Relaxed point defects in Sr3Sc2Cu2Te2O5 (I4/mmm)

Each is one defect in a periodic cell, named by the atoms that it adds and removes. Nearby atoms may have rearranged, and its site needn't be the most stable one. Unless it was free, the lattice is the bulk crystal's, which may come from another functional.

Te in place of one Sr atom (Cu18O45Sc18Sr26Te19, charge -4), relaxed in r2SCAN:
126
Lattice="12.4669 0 0 0 12.4669 0 6.2334 6.2334 14.0274" pbc="T T T"
Sr 6.226 1.664 0.001
Sr 10.262 2.031 0.001
Sr 2.161 2.071 0.003
O 0.009 4.133 0.001
O 3.394 4.114 -0.001
O 9.066 4.103 -0.001
Te 6.231 5.596 0.002
Sr 1.915 6.05 0.004
Sr 2.086 10.292 0.002
Sc 4.25 4.252 1.818
Sc 8.199 4.251 1.814
Sc 4.163 8.272 1.929
Sc 8.289 8.268 1.925
O 4.171 2.07 2.031
O 8.275 2.076 2.031
Sc 12.455 4.105 1.999
Sc 12.45 8.343 1.959
Sc 4.144 12.403 1.969
Sc 8.304 12.407 1.975
Sc 12.452 12.445 1.965
O 12.457 6.246 2.052
O 12.456 2.047 2.237
O 2.054 8.349 2.199
O 10.387 8.338 2.232
O 6.225 12.447 2.21
O 2.075 12.458 2.191
O 10.366 12.466 2.221
O 6.224 8.423 2.268
O 8.315 10.376 2.345
O 12.449 10.401 2.338
O 2.031 4.158 2.376
O 10.414 4.164 2.378
O 4.022 6.255 2.4
O 8.419 6.253 2.403
O 4.126 10.375 2.361
O 6.22 4.067 2.642
Sr 6.221 6.247 3.636
Sr 6.216 2.044 3.724
Sr 2.119 2.102 3.656
Sr 10.317 2.11 3.662
Sr 2.039 6.213 3.72
Sr 10.391 6.215 3.731
Sr 2.065 10.367 3.728
Sr 6.22 10.369 3.744
Sr 10.365 10.365 3.733
Te 12.436 12.488 5.336
Te 12.443 4.146 5.432
Te 4.129 8.274 5.388
Te 8.276 8.284 5.405
Te 12.441 8.285 5.391
Te 4.128 12.463 5.377
Te 8.294 12.466 5.386
Te 4.137 4.153 5.451
Te 8.278 4.152 5.454
Cu 10.347 4.183 7.034
Cu 14.531 4.183 7.032
Cu 8.314 6.233 7.036
Cu 12.495 6.229 7.044
Cu 6.172 8.338 6.998
Cu 14.526 8.347 6.998
Cu 10.346 8.355 7.013
Cu 4.164 10.335 6.999
Cu 8.355 10.347 7.015
Cu 12.508 10.415 6.959
Cu 6.202 12.534 6.985
Cu 10.376 12.548 6.996
Cu 14.49 12.528 6.966
Cu 4.173 14.53 7.018
Cu 8.355 14.536 7.015
Cu 12.492 14.498 7.011
Cu 6.192 4.228 7.053
Cu 4.206 6.233 7.052
Te 10.399 6.277 8.648
Te 14.567 6.278 8.65
Te 6.251 10.421 8.593
Te 10.424 10.433 8.572
Te 14.561 10.429 8.568
Te 14.554 14.55 8.622
Te 6.253 14.562 8.64
Te 10.412 14.565 8.632
Te 6.255 6.299 8.679
Sr 12.474 8.305 10.303
Sr 8.299 12.472 10.303
Sr 16.65 12.473 10.3
Sr 8.321 16.627 10.297
Sr 12.476 16.629 10.277
Sr 16.628 16.629 10.286
Sr 8.38 8.369 10.37
Sr 16.577 8.366 10.363
Sr 12.474 12.508 10.385
O 12.471 10.33 11.378
O 10.275 12.507 11.622
O 14.669 12.505 11.624
O 8.279 10.418 11.651
O 16.662 10.418 11.65
O 10.378 16.624 11.664
O 14.571 16.628 11.671
O 6.237 16.651 11.687
O 12.471 6.23 11.812
O 8.323 6.251 11.83
O 16.616 6.254 11.801
O 6.243 8.298 11.788
O 8.302 14.601 11.819
O 16.637 14.599 11.785
O 12.473 14.682 11.761
Sc 14.55 6.189 12.042
O 10.425 8.322 11.998
O 14.521 8.324 11.984
Sc 6.235 10.354 12.031
O 6.236 12.495 11.977
Sc 6.234 6.228 12.058
Sc 10.389 6.184 12.054
Sc 10.407 14.522 12.093
Sc 14.54 14.522 12.087
Sc 6.231 14.591 12.063
Sc 10.5 10.506 12.21
Sc 14.443 10.501 12.207
Sr 16.775 12.279 14.023
O 18.676 14.824 14.025
O 10.288 14.922 14.026
O 14.661 14.906 14.022
Sr 12.464 16.404 14.023
Sr 16.607 16.551 14.018
O 10.459 18.515 14.025
O 14.512 18.547 14.022
O 18.656 18.582 14.025

Te in place of one Sr atom (Cu18O45Sc18Sr26Te19, charge +1, atomic moments summing to 0.7 μB), relaxed in r2SCAN:
126
Lattice="12.4669 0 0 0 12.4669 0 6.2334 6.2334 14.0274" pbc="T T T"
O 4.329 -0.001 -0.001
Sr 2.004 2.001 0.029
Sr 10.469 1.992 0.018
O 0.009 4.332 -0.001
Sr 2.004 10.463 0.024
Sr 10.478 10.462 0.01
Sr 6.236 2.005 0.108
Sr 2.014 6.231 0.113
Sr 10.462 6.234 0.103
Sr 6.233 10.456 0.106
Sr 6.234 6.234 0.345
Sc 4.159 4.16 1.964
Sc 8.306 4.159 1.959
Sc 12.465 4.173 1.975
Sc 4.158 8.307 1.962
Sc 8.307 8.308 1.958
Sc 12.466 8.292 1.974
Sc 4.173 12.465 1.975
Sc 8.292 12.465 1.972
Sc 12.466 12.465 1.978
O 12.467 2.085 2.103
O 12.466 10.38 2.106
O 2.085 12.466 2.105
O 10.38 12.467 2.104
O 4.166 2.082 2.173
O 8.296 2.082 2.176
O 2.081 4.167 2.179
O 6.232 4.171 2.239
O 10.384 4.168 2.174
O 4.169 6.235 2.24
O 8.294 6.234 2.235
O 2.081 8.297 2.178
O 6.232 8.295 2.234
O 10.384 8.296 2.17
O 4.167 10.385 2.176
O 8.295 10.385 2.173
O 12.465 6.233 2.257
O 6.232 12.467 2.257
Sr 2.085 2.087 3.698
Sr 10.375 2.087 3.693
Sr 10.377 6.232 3.746
Sr 2.085 10.378 3.695
Sr 6.23 10.382 3.747
Sr 10.376 10.378 3.69
Sr 6.229 2.084 3.75
Sr 2.081 6.231 3.753
Sr 6.231 6.233 3.793
Te 12.459 12.463 5.299
Te 4.144 4.148 5.398
Te 8.306 4.149 5.391
Te 12.453 4.139 5.384
Te 4.146 8.312 5.386
Te 8.308 8.314 5.377
Te 12.457 8.322 5.379
Te 4.139 12.456 5.384
Te 8.323 12.463 5.381
Cu 10.35 4.084 7.028
Cu 14.535 4.076 7.021
Cu 6.23 4.235 7.004
Cu 4.247 6.244 7.002
Cu 8.265 6.244 7.002
Cu 12.463 6.237 6.997
Cu 6.236 8.262 7.002
Cu 10.351 8.363 7.025
Cu 14.537 8.379 7.034
Cu 4.101 10.35 7.038
Cu 8.378 10.361 7.029
Cu 12.467 10.41 6.972
Cu 6.233 12.459 6.996
Cu 10.411 12.456 6.974
Cu 14.503 12.455 6.974
Cu 4.089 14.538 7.028
Cu 8.387 14.539 7.043
Cu 12.461 14.503 6.973
Te 10.365 6.231 8.595
Te 14.582 6.227 8.582
Te 6.239 10.364 8.598
Te 10.428 10.417 8.63
Te 14.513 10.423 8.637
Te 10.434 14.504 8.637
Te 14.51 14.506 8.631
Te 6.232 14.577 8.587
Te 6.247 6.243 8.698
Sr 12.471 8.304 10.222
Sr 8.308 12.468 10.222
Sr 16.636 12.468 10.223
Sr 12.471 16.633 10.222
Sr 8.326 8.323 10.312
Sr 16.619 8.322 10.311
Sr 8.325 16.615 10.309
Sr 16.618 16.616 10.307
Te 12.471 12.47 10.978
O 12.47 10.432 11.631
O 10.432 12.469 11.632
O 14.512 12.469 11.63
O 12.47 14.511 11.633
O 12.47 6.236 11.68
O 6.237 12.469 11.682
O 10.415 8.324 11.829
O 14.528 8.323 11.822
O 8.326 10.413 11.821
O 16.616 10.413 11.827
O 8.325 14.527 11.819
O 16.617 14.527 11.827
O 10.413 16.614 11.823
O 14.529 16.615 11.823
O 8.334 6.236 11.89
O 16.61 6.237 11.895
O 6.238 8.332 11.895
O 6.236 16.608 11.891
Sc 6.241 6.237 12.043
Sc 10.435 6.235 12.056
Sc 14.507 6.236 12.053
Sc 10.346 10.346 12.063
Sc 14.593 10.344 12.06
Sc 6.239 10.434 12.056
Sc 6.24 14.505 12.053
Sc 10.345 14.592 12.06
Sc 14.594 14.593 12.059
O 6.236 6.233 14.022
O 14.371 6.239 14.024
O 10.48 10.496 14.013
O 14.443 10.487 14.009
O 6.238 14.38 14.025
O 14.446 14.45 14.008
O 10.48 14.451 14.011

Te in place of one Sr atom (Cu18O45Sc18Sr26Te19, charge -3, atomic moments summing to 0.7 μB), relaxed in r2SCAN:
126
Lattice="12.4669 0 0 0 12.4669 0 6.2334 6.2334 14.0274" pbc="T T T"
Sr 6.227 1.698 0.003
Sr 2.087 1.979 0.004
O 3.284 4.087 0.002
Te 6.233 5.443 0
Sr 1.898 6.126 0.008
Sr 2.094 10.302 0.002
O 4.194 12.337 0
Sc 4.113 4.197 1.824
Sc 8.332 4.199 1.817
Sc 4.156 8.274 1.931
Sc 8.289 8.272 1.923
Sc 12.452 4.113 1.995
Sc 12.453 8.347 1.967
Sc 4.139 12.414 1.978
Sc 8.306 12.415 1.978
Sc 12.451 12.436 1.974
O 4.139 2.078 2.079
O 8.298 2.082 2.073
O 12.456 6.249 2.062
O 12.453 2.049 2.205
O 2.055 8.348 2.207
O 10.385 8.345 2.215
O 2.068 12.457 2.195
O 6.223 12.48 2.189
O 10.37 12.46 2.212
O 4.013 6.239 2.325
O 8.42 6.24 2.33
O 6.221 8.396 2.257
O 4.134 10.381 2.338
O 8.301 10.381 2.331
O 12.449 10.399 2.329
O 2.023 4.15 2.432
O 10.416 4.155 2.434
O 6.218 4.107 2.483
Sr 6.217 6.22 3.604
Sr 2.087 2.081 3.699
Sr 6.215 2.093 3.688
Sr 10.336 2.086 3.697
Sr 2.044 6.224 3.734
Sr 10.383 6.228 3.732
Sr 2.069 10.369 3.734
Sr 6.216 10.372 3.738
Sr 10.354 10.365 3.734
Te 12.439 4.143 5.45
Te 4.139 4.153 5.442
Te 8.269 4.153 5.443
Te 4.128 8.273 5.387
Te 8.272 8.28 5.404
Te 12.436 8.29 5.39
Te 4.13 12.464 5.374
Te 8.274 12.47 5.376
Te 12.427 12.469 5.351
Cu 6.193 4.216 7.047
Cu 14.529 4.201 7.05
Cu 8.365 6.224 7.042
Cu 12.504 6.233 7.043
Cu 6.162 8.345 7.001
Cu 10.344 8.357 7.011
Cu 14.518 8.358 6.993
Cu 4.161 10.341 7.004
Cu 8.356 10.35 7.009
Cu 12.509 10.395 6.981
Cu 10.335 12.549 6.997
Cu 14.493 12.537 6.966
Cu 6.191 12.55 6.982
Cu 4.173 14.529 7.018
Cu 8.35 14.539 7.009
Cu 12.494 14.481 7.014
Cu 10.335 4.202 7.051
Cu 4.204 6.223 7.054
Te 6.253 10.434 8.583
Te 10.427 10.437 8.583
Te 14.559 10.435 8.58
Te 6.258 14.57 8.639
Te 10.411 14.565 8.633
Te 14.553 14.553 8.629
Te 6.268 6.289 8.663
Te 10.421 6.294 8.662
Te 14.567 6.296 8.655
Sr 16.609 8.35 10.322
Sr 8.354 8.352 10.329
Sr 12.479 8.358 10.346
Sr 8.31 12.487 10.293
Sr 16.645 12.488 10.288
Sr 8.332 16.633 10.289
Sr 12.479 16.637 10.286
Sr 16.626 16.634 10.281
Sr 12.477 12.486 10.413
O 12.476 10.377 11.534
O 8.28 10.415 11.595
O 16.669 10.415 11.595
O 10.276 12.494 11.696
O 14.677 12.494 11.698
O 10.389 16.635 11.685
O 14.565 16.637 11.681
O 6.241 16.651 11.693
O 8.322 6.253 11.826
O 12.474 6.267 11.833
O 16.624 6.255 11.808
O 6.245 8.302 11.82
O 8.307 14.605 11.805
O 16.638 14.604 11.8
O 12.472 14.656 11.765
O 14.557 8.332 11.94
Sc 6.238 6.22 12.046
Sc 10.389 6.199 12.049
Sc 14.555 6.2 12.04
O 10.396 8.334 11.951
Sc 6.24 10.365 12.028
O 6.238 12.5 11.965
Sc 6.239 14.598 12.05
Sc 10.403 14.527 12.09
Sc 14.54 14.529 12.082
Sc 14.576 10.448 12.203
Sc 10.369 10.451 12.213
Sr 16.583 8.188 14.026
O 15.409 10.316 14.026
O 6.239 10.396 14.026
Sr 16.793 12.356 14.014
O 18.694 14.788 14.023
O 10.284 14.896 14.025
O 14.647 14.893 14.019
Sr 12.458 16.395 14.022
Sr 16.603 16.537 14.019
O 14.528 18.591 14.023
O 18.678 18.619 14.024

Te in place of one Cu atom (Cu17O45Sc18Sr27Te19, charge +3), loosely relaxed in r2SCAN:
126
Lattice="12.4669 0 0 0 12.4669 0 6.2334 6.2334 14.0274" pbc="T T T"
O 12.466 0.234 0.043
Sr 6.237 2.084 0.002
O 12.475 3.921 0.044
O 4.098 4.222 0
Sr 2.067 6.241 0.001
Sr 6.237 6.174 0.074
Sr 6.234 10.448 0.072
Sc 4.208 8.312 1.911
Sc 8.265 8.315 1.91
Sc 12.47 8.316 1.926
Sc 12.469 4.109 1.997
Sc 4.146 4.157 1.958
Sc 8.325 4.157 1.955
Sc 4.15 12.467 1.955
Sc 8.33 12.467 1.954
Sc 12.469 12.515 1.997
O 6.234 4.157 2.139
O 12.468 6.223 2.145
O 2.105 8.312 2.085
O 10.368 8.315 2.084
O 6.24 12.467 2.136
O 4.161 2.079 2.172
O 8.316 2.079 2.173
O 4.179 6.243 2.176
O 8.292 6.245 2.165
O 4.184 10.382 2.169
O 8.294 10.383 2.177
O 12.47 10.405 2.155
O 2.074 4.161 2.286
O 10.396 4.164 2.283
O 6.236 8.311 2.298
O 2.077 12.463 2.286
O 10.399 12.464 2.289
O 12.468 2.079 2.527
Sr 6.238 2.078 3.622
Sr 2.13 6.273 3.609
Sr 10.332 6.281 3.602
Sr 2.139 10.347 3.604
Sr 10.339 10.352 3.612
Sr 2.118 2.074 3.716
Sr 10.354 2.081 3.718
Sr 6.228 6.247 3.7
Sr 6.245 10.374 3.699
Te 8.274 4.201 5.34
Te 12.468 8.309 5.266
Te 4.201 12.415 5.337
Te 4.144 4.191 5.364
Te 4.154 8.309 5.392
Te 8.319 8.303 5.394
Te 8.313 12.432 5.362
Te 12.425 4.625 5.533
Te 12.497 11.992 5.545
Cu 4.672 14.529 6.716
Cu 7.801 14.556 6.727
Cu 6.22 4.164 6.998
Cu 14.541 4.16 7.008
Cu 10.252 4.277 7.025
Cu 4.169 6.249 7.011
Cu 8.325 6.243 7.026
Cu 6.241 8.325 7.022
Cu 10.355 8.338 7.02
Cu 14.579 8.285 7.019
Cu 4.157 10.359 7.014
Cu 8.26 10.359 7.008
Cu 14.699 12.326 7.012
Cu 6.251 12.457 7.016
Cu 10.357 12.45 7.011
Te 12.474 14.545 7
Cu 12.47 6.779 7.317
Cu 12.481 9.827 7.313
Te 15.011 14.51 8.498
Te 9.932 14.574 8.497
Te 6.238 6.225 8.62
Te 6.22 10.403 8.637
Te 14.587 6.224 8.665
Te 10.352 6.275 8.69
Te 14.585 10.347 8.687
Te 10.348 10.393 8.656
Te 6.231 14.545 8.747
Sr 8.295 8.319 10.32
Sr 16.636 8.301 10.32
Sr 12.468 12.432 10.309
Sr 12.462 16.657 10.311
Sr 12.465 8.313 10.41
Sr 8.271 12.418 10.415
Sr 16.666 12.408 10.42
Sr 8.267 16.682 10.412
Sr 16.665 16.675 10.41
O 12.469 14.545 11.505
O 6.232 8.312 11.72
O 10.385 12.475 11.737
O 14.552 12.472 11.742
O 10.378 16.619 11.739
O 14.552 16.617 11.732
O 16.631 6.254 11.847
O 8.303 10.37 11.845
O 12.467 6.232 11.851
O 8.302 6.257 11.852
O 10.386 8.315 11.886
O 14.545 8.308 11.884
O 12.466 10.392 11.851
O 16.631 10.366 11.858
O 6.234 12.443 11.942
O 8.325 14.549 11.868
O 16.613 14.543 11.87
O 6.235 16.647 11.933
Sc 10.436 14.545 12.027
Sc 14.501 14.547 12.027
Sc 10.388 6.226 12.068
Sc 14.544 6.22 12.067
Sc 6.232 6.283 12.111
Sc 6.235 10.34 12.112
Sc 10.388 10.404 12.069
Sc 14.544 10.399 12.068
Sc 6.236 14.546 12.092
Sr 8.368 8.305 13.948
Sr 16.569 8.312 13.946
O 14.593 10.442 14.025
Sr 16.637 12.478 14.026
O 10.617 14.546 13.98
O 6.238 14.553 14.023
O 14.32 14.558 13.979
Sr 8.307 16.608 14.025
Sr 16.633 16.61 14.021
O 10.331 18.644 14.025
O 14.612 18.633 14.024

Te in place of one Cu atom (Cu17O45Sc18Sr27Te19, charge +1), loosely relaxed in r2SCAN:
126
Lattice="12.4669 0 0 0 12.4669 0 6.2334 6.2334 14.0274" pbc="T T T"
O 4.321 0.057 0.001
O 0.052 0.349 0.011
O 0.062 3.813 0.013
O 4.318 4.1 0.001
Sr 6.187 2.074 0.053
Sc 12.491 4.13 1.946
Sc 8.285 4.18 1.927
Sc 4.189 8.31 1.928
Sc 8.272 8.31 1.939
Sc 12.499 8.313 1.899
Sc 8.286 12.439 1.927
Sc 12.49 12.495 1.943
O 8.266 2.077 2.007
Sc 4.176 4.138 1.967
Sc 4.176 12.484 1.966
O 10.388 4.164 2.134
O 4.193 6.229 2.141
O 12.519 6.219 2.106
O 10.41 8.311 2.05
O 4.193 10.393 2.136
O 12.518 10.406 2.102
O 10.388 12.459 2.141
O 4.203 2.078 2.25
O 2.103 4.126 2.223
O 8.324 6.253 2.237
O 2.12 8.311 2.224
O 6.232 8.311 2.23
O 8.324 10.368 2.241
O 2.103 12.502 2.22
O 6.245 4.161 2.283
O 6.246 12.461 2.283
O 12.48 2.079 2.457
Sr 10.306 2.08 3.537
Sr 10.403 6.247 3.597
Sr 2.16 6.25 3.608
Sr 2.161 10.375 3.601
Sr 10.402 10.378 3.599
Sr 2.109 2.08 3.743
Sr 6.26 2.079 3.723
Sr 6.252 6.234 3.714
Sr 6.253 10.387 3.714
Te 12.51 8.319 5.241
Te 8.377 4.149 5.365
Te 4.209 4.159 5.399
Te 4.182 8.312 5.397
Te 8.345 8.311 5.376
Te 4.214 12.463 5.394
Te 8.376 12.479 5.367
Te 12.613 4.699 5.576
Te 12.626 11.927 5.56
Te 11.934 14.553 6.304
Cu 10.41 8.31 6.95
Cu 6.321 4.152 7
Cu 4.125 6.238 7.028
Cu 8.28 6.226 6.989
Cu 6.268 8.334 7.019
Cu 14.623 8.328 7.031
Cu 4.113 10.391 7.021
Cu 8.257 10.4 6.976
Cu 6.324 12.47 7.007
Cu 4.056 14.539 7.014
Cu 8.056 14.553 6.974
Cu 10.351 4.224 7.073
Cu 10.354 12.385 7.063
Cu 14.818 4.171 7.203
Cu 14.813 12.439 7.186
Cu 12.502 6.849 7.341
Cu 12.488 9.829 7.329
Te 6.222 6.227 8.625
Te 6.213 10.402 8.633
Te 10.345 6.272 8.66
Te 14.591 6.281 8.724
Te 10.335 10.347 8.656
Te 14.583 10.347 8.731
Te 6.136 14.545 8.672
Te 10.162 14.541 8.708
Te 14.551 14.54 8.727
Sr 8.288 8.306 10.314
Sr 16.626 8.309 10.349
Sr 12.445 12.463 10.289
Sr 12.45 16.62 10.289
Sr 12.468 8.31 10.395
Sr 8.26 12.427 10.353
Sr 16.634 12.466 10.365
Sr 16.634 16.62 10.359
Sr 8.261 16.658 10.353
O 6.213 8.309 11.688
O 12.458 10.415 11.749
O 8.308 14.543 11.738
O 12.46 6.204 11.75
O 10.391 8.308 11.798
O 10.367 12.455 11.825
O 14.555 12.477 11.765
O 12.438 14.542 11.771
O 10.369 16.628 11.831
O 14.557 16.608 11.759
O 16.614 6.238 11.911
O 8.313 6.254 11.859
O 8.312 10.362 11.857
O 16.614 10.379 11.917
O 6.242 12.441 11.895
O 6.242 16.642 11.897
O 14.526 8.309 11.994
Sc 10.377 14.539 12.022
Sc 14.498 14.542 12.008
O 16.635 14.544 11.982
Sc 10.389 6.243 12.063
Sc 14.517 6.217 12.065
Sc 6.235 6.26 12.098
Sc 6.236 10.358 12.099
Sc 10.387 10.373 12.063
Sc 14.516 10.403 12.066
Sc 6.242 14.541 12.076
Sr 16.696 8.313 13.937
Sr 8.287 8.308 13.994
O 14.407 10.654 14.014
Sr 12.395 12.39 14.002
Sr 16.406 12.52 13.969
Sr 8.307 12.576 13.996
O 6.551 14.54 14.003
O 10.29 14.54 13.993
O 14.502 14.546 13.997
Sr 8.315 16.495 13.985
Sr 16.408 16.564 13.967
Sr 12.395 16.693 14.003
O 14.412 18.427 14.014

Te in place of one Sc atom (Cu18O45Sc17Sr27Te19, charge +1), loosely relaxed in r2SCAN:
126
Lattice="12.4669 0 0 0 12.4669 0 6.2334 6.2334 14.0274" pbc="T T T"
Sr 2.119 2.109 0.004
Sr 10.357 2.138 0.02
O 8.377 4.105 -0.001
Sr 2.099 10.322 0
Sr 10.324 10.355 0.008
O 12.436 12.488 0.124
O 12.466 10.38 1.85
O 2.084 12.47 1.847
O 12.459 2.085 1.892
Sc 12.463 4.231 1.94
Sc 12.463 8.232 1.936
Sc 4.228 12.466 1.931
Sc 8.231 12.465 1.94
O 10.378 12.464 1.898
Sc 4.146 4.148 1.961
Sc 8.314 4.152 1.963
Sc 4.145 8.318 1.959
Sc 8.314 8.318 1.96
Te 12.465 12.463 2.018
O 4.123 2.062 2.245
O 8.333 2.062 2.234
O 2.058 4.127 2.239
O 10.401 4.124 2.244
O 6.23 4.156 2.172
O 4.15 6.233 2.172
O 8.312 6.236 2.179
O 2.057 8.338 2.249
O 6.229 8.316 2.169
O 10.404 8.339 2.246
O 4.122 10.406 2.243
O 8.337 10.405 2.251
O 12.463 6.231 2.366
O 6.229 12.467 2.367
Sr 2.097 2.106 3.731
Sr 6.224 2.094 3.73
Sr 10.359 2.103 3.732
Sr 2.091 6.23 3.732
Sr 6.227 6.235 3.681
Sr 10.37 6.233 3.732
Sr 2.099 10.363 3.727
Sr 6.225 10.374 3.729
Sr 10.361 10.366 3.731
Te 12.452 4.134 5.404
Te 4.156 4.162 5.415
Te 8.295 4.163 5.404
Te 4.16 8.3 5.404
Te 8.3 8.308 5.4
Te 12.462 8.335 5.387
Te 4.126 12.459 5.397
Te 8.325 12.475 5.381
Te 12.463 12.468 5.532
Cu 10.362 4.143 7.026
Cu 14.529 4.145 7.025
Cu 6.235 4.21 7.047
Cu 4.22 6.241 7.044
Cu 8.271 6.243 7.034
Cu 12.458 6.247 7.023
Cu 6.239 8.271 7.035
Cu 10.379 8.343 7.003
Cu 14.536 8.351 7.012
Cu 4.144 10.376 7.016
Cu 8.348 10.403 6.998
Cu 6.24 12.458 7.015
Cu 4.155 14.533 7.02
Cu 8.352 14.539 7.013
Cu 12.485 10.344 7.074
Cu 10.331 12.482 7.071
Cu 14.577 12.481 7.096
Cu 12.487 14.583 7.094
Te 10.365 6.24 8.616
Te 14.572 6.246 8.612
Te 6.244 10.364 8.612
Te 6.249 14.566 8.613
Te 6.238 6.236 8.727
Te 10.385 10.383 8.668
Te 14.561 10.383 8.68
Te 10.386 14.561 8.679
Te 14.564 14.561 8.681
Sr 12.469 8.311 10.275
Sr 8.313 12.466 10.275
Sr 12.471 12.47 10.341
Sr 16.626 12.466 10.274
Sr 12.471 16.624 10.273
Sr 8.306 8.305 10.361
Sr 16.629 8.305 10.36
Sr 8.307 16.629 10.361
Sr 16.63 16.627 10.356
O 12.469 6.234 11.652
O 6.236 12.464 11.654
O 10.395 8.305 11.813
O 14.537 8.305 11.824
O 8.306 10.394 11.821
O 16.627 10.395 11.816
O 8.306 14.539 11.809
O 16.629 14.535 11.817
O 10.398 16.628 11.819
O 14.539 16.625 11.812
O 16.618 6.228 11.934
O 6.231 8.313 11.944
O 12.467 10.389 11.868
O 10.388 12.464 11.867
O 14.547 12.466 11.866
O 12.465 14.547 11.872
O 8.313 6.236 11.962
Sc 14.509 6.232 12.048
Sc 6.233 10.426 12.048
Sc 6.233 14.504 12.049
O 6.237 16.618 11.957
Sc 6.228 6.233 12.137
Sc 10.429 6.233 12.051
Sc 10.384 10.382 12.051
Sc 14.548 10.385 12.053
Sc 10.384 14.547 12.052
Sc 14.547 14.546 12.055
Sr 12.469 8.31 13.915
Sr 8.316 12.464 13.916
Sr 16.61 12.466 13.917
Sr 12.468 16.615 13.916
O 10.713 6.246 14.008
O 10.336 10.329 14.024
O 18.685 10.681 14.01
Sr 12.449 12.439 14.017
O 6.25 14.231 14.008
O 10.304 14.603 14.024
O 14.62 14.62 14.026
O 14.249 18.678 14.01

Te in place of one Sc atom (Cu18O45Sc17Sr27Te19, charge -1), loosely relaxed in r2SCAN:
126
Lattice="12.4669 0 0 0 12.4669 0 6.2334 6.2334 14.0274" pbc="T T T"
O 11.513 0.132 0.005
Sr 6.214 10.4 0.026
O 4.445 12.432 0.038
Sr 6.293 6.23 0.085
Sr 10.284 10.517 0.296
Te 12.927 12.5 1.589
O 12.718 10.295 1.696
O 12.79 2.205 1.871
Sc 12.516 4.254 1.908
Sc 12.502 8.241 1.912
Sc 8.338 8.277 1.941
O 8.096 10.337 1.89
Sc 8.206 12.473 1.944
Sc 4.218 4.205 1.972
Sc 8.36 4.164 1.961
Sc 4.207 8.264 1.979
Sc 4.234 12.47 2.011
O 4.212 2.119 2.145
O 8.344 2.097 2.145
O 10.459 4.09 2.104
O 6.291 4.203 2.236
O 2.151 4.254 2.194
O 6.273 8.201 2.219
O 2.126 8.252 2.213
O 10.432 8.463 2.214
O 4.246 10.348 2.193
O 4.245 6.233 2.314
O 8.415 6.218 2.326
O 12.476 6.248 2.407
O 10.094 12.244 2.375
O 6.215 12.49 2.471
O 2.348 12.464 2.753
Sr 10.576 1.884 3.469
Sr 6.307 2.121 3.735
Sr 2.148 6.233 3.74
Sr 6.288 10.353 3.716
Sr 2.189 2.142 3.767
Sr 6.327 6.218 3.772
Sr 10.441 6.232 3.75
Sr 2.191 10.338 3.767
Sr 10.544 10.453 3.805
Te 8.47 4.103 5.374
Te 12.54 4.107 5.376
Te 4.264 4.166 5.439
Te 4.287 8.3 5.432
Te 8.434 8.339 5.388
Te 12.585 8.315 5.429
Te 8.448 12.48 5.442
Te 4.338 12.47 5.514
Te 12.625 12.471 5.517
Cu 10.533 4.148 7.038
Cu 6.446 4.157 7
Cu 14.642 4.154 6.998
Cu 8.165 6.214 6.965
Cu 12.33 6.178 7.008
Cu 10.54 8.306 7.042
Cu 14.71 8.316 7.05
Cu 4.022 10.355 7.049
Cu 8.181 10.399 7.015
Cu 4.009 6.244 7.052
Cu 6.432 8.305 7.051
Cu 12.292 10.368 7.061
Cu 6.447 12.48 7.082
Cu 10.565 12.477 7.088
Cu 14.756 12.476 7.088
Cu 8.192 14.543 7.05
Cu 4.015 14.574 7.064
Cu 12.295 14.57 7.074
Te 6.152 6.219 8.627
Te 10.26 6.229 8.625
Te 14.421 6.219 8.623
Te 6.157 10.361 8.66
Te 10.265 10.364 8.676
Te 14.441 10.368 8.654
Te 6.151 14.6 8.664
Te 10.272 14.575 8.692
Te 14.442 14.591 8.662
Sr 16.557 12.472 10.227
Sr 12.387 8.305 10.293
Sr 16.564 8.323 10.294
Sr 8.25 12.481 10.259
Sr 12.405 12.479 10.269
Sr 12.385 16.627 10.339
Sr 8.229 8.273 10.405
Sr 16.565 16.615 10.4
Sr 8.214 16.658 10.41
O 16.531 6.266 11.609
O 6.182 12.465 11.596
O 12.405 6.248 11.697
O 10.319 12.474 11.731
O 14.489 12.463 11.664
O 14.497 8.343 11.836
O 8.287 10.386 11.841
O 12.421 10.392 11.759
O 12.431 14.538 11.808
O 16.576 14.483 11.797
O 8.233 6.235 11.913
O 6.168 8.336 11.904
O 10.352 8.317 11.911
O 16.577 10.419 11.894
O 8.268 14.55 11.877
O 10.326 16.616 11.862
O 14.475 16.609 11.922
Sc 14.468 6.234 12.021
Sc 6.19 10.443 12.032
Sc 10.378 10.43 12.025
Sc 14.475 10.432 12.016
Sc 10.38 14.518 12.042
O 6.173 16.62 12.001
Sc 10.331 6.226 12.132
Sc 6.161 14.497 12.066
Sc 14.51 14.512 12.066
Sc 6.088 6.257 12.213
Sr 16.345 8.358 13.883
Sr 16.577 12.434 13.898
O 14.365 6.373 13.982
Sr 12.36 8.287 13.973
Sr 8.339 8.7 14.006
O 10.407 10.481 14.011
O 14.486 10.544 14.004
O 6.377 10.731 13.98
Sr 8.329 12.485 13.951
O 6.283 14.127 14
O 14.535 14.208 14.015
O 10.368 14.469 14.024
Sr 8.345 16.3 13.968
